Relaxed surfaces of LiNa15Rh8F48 (P3)

Miller indices refer to the conventional cell with roughly a = 10.8 Å, c = 9.2 Å. A slab's termination, or an adsorbate's site, needn't be the most stable one. Unless it was free, the lattice is the bulk crystal's, which may come from another functional.

A (0001) slab (96 F, 2 Li, 30 Na and 16 Rh atoms, net moment 0.9 μB), relaxed in r2SCAN with the first 79 atoms held:
144
Lattice="10.7632 0 0 -5.3816 9.3212 0 0 0 33.2158" pbc="T T F"
Na -0.041 3.1 11.854
Na 2.717 7.736 11.854
Na -2.677 7.806 11.854
Na 0 6.214 12.012
Na 7.912 1.611 12.125
Na 2.821 1.664 12.125
Na 5.412 6.046 12.125
F 4.71 1.311 13.247
F -0.784 1.378 13.183
F 1.775 3.363 13.194
F 7.273 3.424 13.247
F -1.04 4.604 13.194
F 4.162 4.587 13.247
F -3.356 6.102 13.194
F 1.914 6.118 13.194
F -0.874 7.92 13.194
F 4.58 7.954 13.183
F 1.581 9.176 13.194
F -3.796 9.311 13.183
Rh 0 0 14.268
Rh -2.641 4.726 14.297
Rh 2.609 4.671 14.297
Rh 0.032 9.245 14.297
F 3.863 0.013 15.413
F 9.192 0.039 15.376
F 0.819 1.341 15.376
F 6.329 1.266 15.378
F 3.314 3.207 15.378
F 8.82 3.339 15.413
F 1.05 4.74 15.403
F 6.502 4.848 15.378
F -1.801 6.042 15.403
F 3.462 5.969 15.413
F 0.751 7.86 15.403
F 6.133 7.941 15.376
Na 5.382 3.107 16.078
Na 0.023 3.094 16.526
Na -2.714 7.754 16.526
Na 2.691 7.794 16.526
Na 2.709 1.518 16.69
Na 8.094 1.587 16.69
Na 5.342 6.216 16.69
Na 0 6.214 16.764
F -1.175 4.588 17.827
F 1.996 6.01 17.827
F -0.821 8.045 17.827
F -0.721 1.407 17.859
F 4.678 1.589 17.854
F 1.895 3.296 17.858
F 7.048 3.256 17.854
F 4.419 4.476 17.854
F -3.474 6.032 17.858
F 4.524 7.993 17.859
F -3.803 9.242 17.859
F 1.579 9.314 17.858
Rh 5.378 0.066 18.909
Rh 2.75 4.631 18.909
Rh 8.017 4.624 18.909
Rh 0 0 18.96
Li 5.382 3.107 19.06
F 3.8 0.126 19.969
F 9.179 0.094 20.041
F 0.874 1.325 20.041
F 6.145 1.456 19.969
F 8.754 3.228 19.969
F 3.57 3.271 19.969
F 6.429 4.594 19.969
F 1.138 4.703 19.988
F -1.878 5.985 19.988
F 3.59 5.967 19.969
F 6.092 7.902 20.041
F 0.74 7.955 19.988
Na -0.041 3.1 21.134
Na 2.717 7.736 21.134
Na -2.677 7.806 21.134
Na 0 6.214 21.292
Na 7.912 1.611 21.404
Na 2.821 1.664 21.404
Na 5.412 6.046 21.404
F 1.859 3.543 8.333
F -3.243 5.94 8.333
F 1.384 9.16 8.333
F 4.657 1.549 8.498
F 7.093 3.258 8.498
F -1.139 4.354 8.468
F 4.395 4.514 8.498
F 2.181 6.158 8.468
F -1.042 8.131 8.468
F -0.39 1.492 8.59
F 4.285 8.237 8.59
F -3.895 8.913 8.59
Na 8.219 1.393 8.74
Na 2.478 1.507 8.74
Na 5.447 6.421 8.74
Na 0 6.214 8.849
Li 5.382 3.107 9.334
Rh 5.319 0.018 9.514
Rh 8.088 4.597 9.514
Rh 2.738 4.706 9.514
Rh 0 0 9.695
F 6.316 1.347 10.495
F 3.39 3.178 10.495
F 1.056 4.834 10.538
F 6.439 4.796 10.495
F -1.723 5.99 10.538
F 0.667 7.818 10.538
F 3.783 0.186 10.669
F 9.138 0.319 10.734
F 1.089 1.248 10.734
F 8.711 3.183 10.669
F 3.651 5.952 10.669
F 5.918 7.754 10.734
F 4.864 1.418 22.479
F -0.684 1.474 22.531
F 7.103 3.503 22.479
F 4.178 4.4 22.479
F -1.081 4.51 22.543
F 2.017 6.13 22.543
F -0.935 8.003 22.543
F 4.447 7.991 22.531
F -3.763 9.177 22.531
F 1.624 3.32 22.579
F -3.319 6.255 22.579
F 1.695 9.068 22.579
Rh 0 0 23.605
Rh 2.661 4.64 23.617
Rh -2.693 4.697 23.617
Rh 0.033 9.305 23.617
Na 5.382 3.107 24.074
Na -0.026 3.127 24.419
Na 2.687 7.735 24.419
Na -2.66 7.78 24.419
F 9.249 0.202 24.703
F 3.851 0.278 24.658
F 0.932 1.21 24.703
F 6.344 1.215 24.675
F 3.262 3.22 24.675
F 8.597 3.196 24.658
F 6.539 4.886 24.675
F 3.697 5.847 24.658
F 5.964 7.909 24.703
F 1.192 4.914 24.751
F -1.722 5.832 24.751
F 0.53 7.896 24.751

A (0001) slab (96 F, 2 Li, 30 Na and 16 Rh atoms, net moment 1.7 μB), relaxed in r2SCAN with the first 79 atoms held:
144
Lattice="10.7632 0 0 -5.3816 9.3212 0 0 0 33.2674" pbc="T T F"
Na 0.023 3.094 11.811
Na -2.714 7.754 11.811
Na 2.691 7.794 11.811
Na 2.709 1.518 11.975
Na 8.094 1.587 11.975
Na 0 6.214 12.049
Na 5.342 6.216 11.975
F -0.721 1.407 13.145
F 4.678 1.589 13.139
F 1.895 3.296 13.143
F 7.048 3.256 13.139
F 4.419 4.476 13.139
F -1.175 4.588 13.112
F -3.474 6.032 13.143
F 1.996 6.01 13.112
F -0.821 8.045 13.112
F 4.524 7.993 13.145
F -3.803 9.242 13.145
F 1.579 9.314 13.143
Rh 0 0 14.245
Rh 5.378 0.066 14.195
Rh 2.75 4.631 14.195
Rh 8.017 4.624 14.195
Li 5.382 3.107 14.345
F 3.8 0.126 15.254
F 9.179 0.094 15.327
F 0.874 1.325 15.327
F 6.145 1.456 15.254
F 8.754 3.228 15.254
F 3.57 3.271 15.254
F 6.429 4.594 15.254
F 1.138 4.703 15.273
F -1.878 5.985 15.273
F 3.59 5.967 15.254
F 6.092 7.902 15.327
F 0.74 7.955 15.273
Na -0.041 3.1 16.419
Na 2.717 7.736 16.419
Na -2.677 7.806 16.419
Na 0 6.214 16.578
Na 7.912 1.611 16.69
Na 2.821 1.664 16.69
Na 5.412 6.046 16.69
F -0.784 1.378 17.748
F 4.58 7.954 17.748
F -3.796 9.311 17.748
F 4.71 1.311 17.812
F 1.775 3.363 17.759
F 7.273 3.424 17.812
F -1.04 4.604 17.759
F 4.162 4.587 17.812
F -3.356 6.102 17.759
F 1.914 6.118 17.759
F -0.874 7.92 17.759
F 1.581 9.176 17.759
Rh 0 0 18.833
Rh -2.641 4.726 18.862
Rh 2.609 4.671 18.862
Rh 0.032 9.245 18.862
F 9.192 0.039 19.942
F 0.819 1.341 19.942
F 6.329 1.266 19.944
F 3.314 3.207 19.944
F 6.502 4.848 19.944
F 6.133 7.941 19.942
F 3.863 0.013 19.978
F 8.82 3.339 19.978
F 1.05 4.74 19.968
F -1.801 6.042 19.968
F 3.462 5.969 19.978
F 0.751 7.86 19.968
Na 5.382 3.107 20.643
Na 0.023 3.094 21.091
Na -2.714 7.754 21.091
Na 2.691 7.794 21.091
Na 2.709 1.518 21.255
Na 8.094 1.587 21.255
Na 0 6.214 21.329
Na 5.342 6.216 21.255
F 4.999 1.183 8.228
F 7.239 3.737 8.228
F 3.907 4.401 8.228
Na 2.892 1.657 8.443
Na 7.882 1.676 8.443
Na 5.37 5.988 8.443
F -0.699 1.377 8.472
F 4.539 8.028 8.472
F -3.84 9.238 8.472
F 1.497 3.366 8.581
F -1.049 4.742 8.583
F 1.799 6.042 8.583
F -3.215 6.342 8.581
F -0.75 7.858 8.583
F 1.718 8.934 8.581
Rh 2.495 4.639 9.514
Rh -2.612 4.841 9.514
Rh 0.117 9.163 9.514
Rh 0 0 9.556
F 3.876 0.198 10.53
F 6.389 1.292 10.481
F 3.306 3.142 10.481
F 8.654 3.258 10.53
F 6.45 4.887 10.481
F 3.615 5.866 10.53
F 9.172 0.105 10.663
F 0.887 1.326 10.663
F 6.086 7.891 10.663
F 1.065 4.75 10.82
F -1.8 6.024 10.82
F 0.735 7.868 10.82
Na 5.382 3.107 11.382
F 4.742 1.521 22.409
F 7.075 3.346 22.409
F 4.327 4.454 22.409
F -0.548 1.564 22.511
F 1.794 3.235 22.456
F -3.477 6.15 22.456
F 4.301 8.064 22.511
F -3.753 9.014 22.511
F 1.683 9.258 22.456
F -1.099 4.724 22.707
F 1.84 6.007 22.707
F -0.74 7.911 22.707
Rh 0 0 23.559
Rh 5.518 0.132 23.585
Rh 2.737 4.477 23.585
Rh 7.89 4.713 23.585
Li 5.382 3.107 23.67
Na 0 6.214 24.331
F 6.301 1.575 24.476
F 3.595 3.076 24.476
F 6.248 4.669 24.476
Na -0.191 2.749 24.627
Na 3.096 7.781 24.627
Na -2.905 8.112 24.627
F 4.026 0.254 24.717
F 9.289 0.449 24.687
F 1.126 1.053 24.687
F 8.53 3.36 24.717
F 3.588 5.708 24.717
F 5.73 7.82 24.687
F 1.197 4.451 24.798
F -2.126 6.059 24.798
F 0.928 8.132 24.798

A (10-10) slab (96 F, 2 Li, 30 Na and 16 Rh atoms), relaxed in r2SCAN with the first 72 atoms held:
144
Lattice="9.2798 0 0 0 10.7632 0 0 0 31.9424" pbc="T T F"
Na 4.725 2.669 12.039
Na 0.16 2.851 12.015
F 5.889 6.086 12.037
Na 0.16 7.942 11.962
Na 4.725 8.054 12.108
F 5.895 0.721 12.219
F 1.218 0.784 12.248
F 8.004 4.618 12.17
F 1.282 6.053 12.316
F 3.412 9.944 12.285
F 8.077 9.89 12.301
F 3.414 4.434 12.36
F 8.077 1.584 13.532
F 8.004 6.963 13.5
Rh 2.303 0 13.626
Rh 6.995 0 13.626
F 3.412 1.571 13.587
F 5.893 3.802 13.633
Rh 6.945 5.385 13.56
F 3.448 6.9 13.613
F 1.218 9.178 13.636
Rh 2.332 5.35 13.702
F 5.895 9.184 13.705
F 1.229 3.8 13.771
F 5.862 6.203 14.903
F 1.218 0.801 14.994
F 5.895 0.858 14.954
F 8.023 4.641 14.992
F 1.229 6.256 15.027
F 3.412 10.011 15.006
F 8.077 10.053 15.045
F 3.438 4.63 15.087
Na 9.169 8.058 15.141
Na 4.561 2.691 15.153
Na 9.169 2.664 15.211
Na 4.561 8.096 15.193
Na 4.725 0.04 16.731
Na 0.048 5.382 16.733
Na 4.799 5.382 16.733
F 1.229 3.467 16.829
F 1.229 8.738 16.845
F 5.862 3.386 16.937
F 3.438 7.183 16.905
F 5.893 8.856 16.915
Na 0.16 10.733 16.901
F 8.004 1.791 16.98
F 3.448 1.92 16.978
F 8.023 7.259 16.963
F 3.414 9.643 18.1
F 8.023 4.244 18.244
F 3.438 4.332 18.207
Rh 2.332 8.023 18.221
Rh 6.945 2.632 18.316
Rh 2.332 2.773 18.276
F 1.229 6.422 18.343
Rh 6.945 8.127 18.323
F 1.282 1.22 18.36
F 5.862 6.556 18.359
F 8.004 9.715 18.354
F 5.889 0.962 18.472
F 1.282 8.872 19.523
F 1.229 3.607 19.584
F 3.448 7.325 19.608
F 8.004 1.811 19.676
F 3.414 2.068 19.74
F 5.893 3.486 19.651
F 8.004 7.391 19.719
F 5.889 9.097 19.691
Na 4.113 0 19.84
Li 7.095 0 19.84
Na 9.169 5.422 19.847
Na 4.561 5.359 19.854
Na 4.762 0.031 7.433
F 3.3 1.73 7.491
F 1.183 3.356 7.495
Na 4.806 5.467 7.489
F 1.344 8.917 7.456
Na 0.091 10.726 7.525
F 5.94 3.497 7.607
F 5.896 8.808 7.631
F 7.933 7.094 7.674
F 3.455 7.289 7.681
F 7.996 1.838 7.761
Na 0.153 5.317 7.911
F 3.399 4.269 8.646
Rh 2.314 2.647 8.843
Rh 2.37 8.204 8.947
F 8.061 9.605 8.902
F 3.464 9.767 8.861
F 5.822 1.107 9.009
Rh 6.915 2.721 9.035
Rh 6.942 8.016 9.002
F 1.19 1.069 9.053
F 1.318 6.652 9.096
F 7.969 4.363 9.154
F 5.845 6.374 9.202
F 3.453 1.966 10.228
F 1.332 3.563 10.172
F 1.245 9.05 10.238
F 5.828 3.673 10.327
F 7.999 7.176 10.359
F 3.415 7.498 10.443
F 5.938 8.913 10.352
F 7.93 1.972 10.463
Na 3.913 5.385 10.477
Li 7.065 5.405 10.535
Na 4.573 10.754 10.536
Na 9.137 0.043 10.559
Na 0.197 2.516 21.239
Na 4.727 8.044 21.349
Na 0.188 8.261 21.347
F 5.904 0.71 21.359
Na 4.721 2.649 21.431
F 5.913 6.11 21.524
F 1.284 6.184 21.534
F 7.973 9.962 21.495
F 3.406 4.535 21.598
F 8.027 4.451 21.573
F 1.291 0.651 21.715
F 3.393 9.825 21.746
F 8.069 1.528 22.823
F 8.126 6.946 22.77
F 1.183 3.774 22.891
Rh 2.312 5.373 22.921
Rh 7.002 5.353 22.906
F 3.469 6.951 22.902
Rh 6.943 10.753 22.899
F 3.485 1.542 22.969
F 5.868 3.762 23.019
F 5.851 9.194 22.961
Rh 2.358 10.71 23.094
F 1.233 9.117 23.159
F 6.004 6.268 24.245
F 5.947 0.865 24.25
Na 9.259 2.662 24.322
F 3.327 4.56 24.312
F 8.049 4.589 24.292
F 1.261 6.211 24.26
F 7.971 9.958 24.335
F 1.338 0.853 24.419
Na 4.584 2.699 24.44
Na 4.595 8.035 24.409
Na 9.12 8.014 24.398
F 3.441 9.954 24.472

A (10-11) slab (96 F, 2 Li, 30 Na and 16 Rh atoms, net moment 0.4 μB), relaxed in r2SCAN with the first 64 atoms held:
144
Lattice="10.7632 0 0 -5.3816 13.1529 0 0 0 28.2139" pbc="T T F"
F -1.579 4.215 11.649
F -4.341 10.757 11.647
F 3.802 4.163 11.699
F 1.22 10.807 11.672
Na 8.054 2.258 11.947
Na 5.382 8.783 11.946
Na -0.03 8.981 11.907
Na 2.669 2.209 11.996
F 7.449 0.136 12.209
F 4.641 6.629 12.25
F 1.943 0.067 12.327
F -0.71 6.704 12.25
Rh 0 4.935 12.485
Rh 5.385 4.853 12.495
Rh -2.74 11.449 12.515
Rh 2.773 11.488 12.475
Na 5.382 0.7 12.634
F 0.721 3.162 12.698
F -2.025 9.695 12.704
F 3.467 9.684 12.715
F 6.086 3.029 12.822
Na -0.023 1.026 12.943
Na 2.664 7.592 12.907
Na -2.705 7.542 12.957
F 1.584 5.632 13.318
F 6.963 5.558 13.289
F 4.332 12.219 13.309
F -1.12 12.126 13.367
F 3.715 1.847 13.998
F 8.868 1.822 14.03
F 0.801 8.376 14.002
F 6.256 8.407 13.986
F 4.618 4.615 14.228
F -0.874 4.76 14.186
F -3.58 11.297 14.227
F 1.92 11.356 14.182
Li 5.382 2.804 14.748
F 1.175 0.885 14.919
F 6.344 0.983 14.859
F 3.8 7.517 14.873
F -1.585 7.414 14.96
Na 0.04 12.081 15.262
Na 5.382 12.135 15.313
Na 2.851 5.518 15.354
Na 7.942 5.481 15.391
F 7.193 3.329 15.508
F 2.009 3.359 15.477
F -0.752 9.932 15.548
F 4.63 10.009 15.51
Rh 2.746 1.622 15.712
Rh 8.014 1.618 15.716
Rh 0 8.172 15.736
Rh 5.35 8.246 15.703
F 0.784 6.43 15.939
F 6.053 6.523 15.937
F 3.386 13.03 15.922
F -1.907 13.036 15.959
Na 0.041 4.272 16.213
Na -2.668 10.876 16.231
Na 2.691 10.847 16.259
F 4.334 2.392 16.441
F 9.626 2.328 16.531
F 1.571 8.927 16.549
F 6.9 8.97 16.557
F 6.188 1.925 7.429
F 3.282 8.182 7.44
F -1.64 8.621 7.429
F 0.689 1.856 7.485
F 6.5 7.806 8.063
F 3.55 1.522 8.17
Li -0.024 8.958 8.287
F 9.175 0.713 8.421
F 0.891 7.323 8.371
F 1.672 9.767 8.88
F -3.255 10.132 8.938
Na -2.359 12.536 8.906
Rh 5.216 1.734 8.992
F -1.008 3.341 8.956
F 4.998 3.677 8.977
Na -0.267 5.506 9.01
F -2.254 6.422 9.035
Rh -2.717 8.302 9.008
F 0.02 12.935 8.954
Rh -0.083 1.597 9.141
Rh 2.536 8.077 9.128
Na 7.554 4.006 9.212
F 3.274 6.317 9.35
F -4.555 13.014 9.275
Na 2.16 12.8 9.529
Na 2.87 4.151 9.629
Na 5.434 10.912 9.637
Na 5.39 6.752 9.677
F -1.083 8.775 9.917
F 4.222 8.794 9.882
F 6.898 1.927 9.969
F 1.442 2.429 9.984
F 4.352 1.506 10.718
F 7.042 7.968 10.692
F 3.594 11.609 10.75
F 6.265 5.041 10.804
F 0.909 5.071 10.786
F 9.881 1.35 10.89
F 1.762 7.963 10.884
F -1.865 11.639 10.864
F 0.865 11.594 17.335
F 1.857 1.421 17.434
F 7.168 1.417 17.423
F -1.767 4.994 17.387
F 4.47 8.023 17.424
F -4.509 11.659 17.375
F 3.608 5.006 17.481
F -0.858 7.993 17.457
F 1.12 4.218 18.211
Na 5.449 6.194 18.246
F -1.573 10.812 18.25
F 3.811 10.851 18.211
F 6.592 4.233 18.277
Na 0.011 2.272 18.441
Na 5.324 2.422 18.381
Na -2.816 8.844 18.567
Na 2.787 8.836 18.636
F 4.901 0.173 18.944
F 10.151 0.214 18.935
F 2.137 6.672 19.049
F 7.563 6.662 18.958
Rh 8.207 4.818 19.142
Rh 0.059 11.431 19.084
Rh 5.391 11.508 19.093
Rh 2.694 4.791 19.171
Na 2.819 0.68 19.322
F 3.318 2.933 19.317
F 8.82 2.963 19.329
F 0.678 9.573 19.279
F 6.031 9.708 19.279
Na 8.094 0.759 19.386
Na 0.081 7.301 19.351
F -0.963 5.452 19.916
F 1.664 12.037 19.856
F -3.808 12.157 19.915
F 4.285 5.367 19.984
F -0.777 11.311 20.726
F 4.517 11.391 20.707
F 1.798 4.604 20.771
F 7.375 4.652 20.776

A (01-11) slab (96 F, 2 Li, 30 Na and 16 Rh atoms, net moment 0.4 μB), relaxed in r2SCAN with the first 63 atoms held:
144
Lattice="10.7632 0 0 5.3816 13.1529 0 0 0 28.2384" pbc="T T F"
F 9.723 4.13 11.718
F 12.342 10.758 11.7
Na 10.723 2.119 11.83
F 4.162 4.155 11.768
Na 13.454 8.742 11.829
F 6.96 10.708 11.752
Na 8.049 8.714 11.857
F 6.145 0.132 12.164
F 0.874 0.09 12.308
F 3.462 6.663 12.328
F 8.962 6.708 12.27
Rh 8.122 4.995 12.413
Rh 10.759 11.552 12.394
Rh 2.609 4.955 12.453
Rh 5.382 11.541 12.476
F 1.775 3.251 12.593
F 7.273 3.331 12.589
F 4.524 9.824 12.633
F 9.942 9.837 12.574
Na 2.821 1.292 13.035
Na 7.912 1.255 13.072
F 6.502 5.844 13.095
Na 5.342 7.739 13.058
Na 10.763 7.79 13.112
F 9.182 12.342 13.103
F 11.813 5.785 13.188
F 14.561 12.371 13.177
F 9.979 1.836 13.986
F 7.289 8.432 14.016
F 12.759 8.395 14.01
F 4.71 1.833 14.08
F 8.82 4.799 14.184
F 6.092 11.299 14.244
F 11.503 11.298 14.169
F 3.314 4.681 14.252
Na 5.382 5.104 14.818
F 1.585 0.852 14.966
F 9.588 7.387 15.013
F 6.963 0.764 15.069
Na 10.786 5.41 15.145
F 4.419 7.327 15.111
Na 8.087 12.001 15.086
Na 13.48 11.951 15.135
F 6.329 3.306 15.621
F 11.582 3.358 15.567
F 8.885 9.902 15.559
F 14.354 9.876 15.558
Rh 10.763 1.625 15.728
Rh 13.513 8.182 15.75
Rh 5.414 1.591 15.802
Rh 8.017 8.177 15.754
F 12.658 6.494 15.946
F 15.343 13.043 15.923
F 7.048 6.462 15.972
F 9.889 13.027 15.955
Na 8.094 4.458 16.325
Na 10.763 10.985 16.321
Na 2.709 4.41 16.373
F 3.863 2.442 16.53
F 9.192 2.435 16.486
F 6.429 8.903 16.527
F 11.901 8.993 16.464
Na 5.412 10.945 16.519
F 2.184 1.777 7.37
F 4.717 8.414 7.415
F 10.039 8.44 7.425
F 7.207 1.817 7.46
F 9.583 0.874 8.312
Na 10.844 12.024 8.305
F 12.361 7.453 8.36
F 7.098 7.629 8.392
F 4.499 0.881 8.548
Na 8.119 5.698 8.594
Na 2.898 5.727 8.749
Na 5.523 12.335 8.73
F 8.804 3.429 8.905
F 3.572 3.492 8.918
F 11.615 10.034 8.889
F 6.14 10.125 8.932
Rh 8.041 1.624 9.106
Rh 2.84 1.675 9.096
Rh 10.816 8.24 9.099
Rh 5.476 8.272 9.101
F 4.908 6.384 9.221
F 10.067 6.426 9.224
F 7.525 12.988 9.207
F 12.61 12.974 9.275
F 1.214 2.39 9.816
Na 10.749 4.376 9.808
Na 13.484 10.949 9.827
F 3.829 8.935 9.873
F 9.247 9.034 9.902
Na 8.091 10.964 9.895
F 6.462 2.283 9.998
Na 5.436 4.266 10.064
Li 5.35 0.767 10.514
F 10.071 11.917 10.55
F 7.409 5.201 10.648
F 12.655 5.208 10.649
F 15.401 11.771 10.697
F 8.841 1.414 10.848
F 3.605 1.506 10.876
F 6.172 8.099 10.894
F 11.555 8.059 10.878
Li 5.379 7.227 16.917
F 4.666 5.17 17.147
F 10.023 5.233 17.3
F 12.642 11.726 17.32
F 0.762 1.403 17.491
F 6.174 1.385 17.55
F 8.764 7.947 17.497
F 3.602 7.971 17.452
F 7.153 11.704 17.683
F 6.965 4.237 18.281
F 12.311 4.193 18.27
F 9.668 10.802 18.26
Na 8.152 2.314 18.446
Na 10.735 8.776 18.364
F 14.993 11.043 18.383
Na 2.632 2.218 18.479
F 5.905 6.783 18.731
F 11.643 6.828 18.892
Na 16.076 13.019 18.879
Rh 5.31 4.925 18.983
F 3.381 0.218 19.076
F 8.524 0.253 19.104
Rh 10.793 5.067 19.06
Rh 13.289 11.541 19.129
F 4.63 3.094 19.232
F 9.941 3.349 19.249
F 12.663 9.69 19.209
Rh 8.211 11.495 19.301
Na 7.769 7.513 19.532
Na 13.616 7.67 19.522
Na 5.352 0.946 19.595
F 3.684 5.614 19.626
F 7.632 9.678 19.55
F 9.284 5.946 19.777
F 11.642 12.119 19.815
F 6.734 12.155 20.266
F 6.024 4.827 20.686
F 11.556 4.901 20.723
F 14.009 11.348 20.818
F 9.206 11.371 20.841
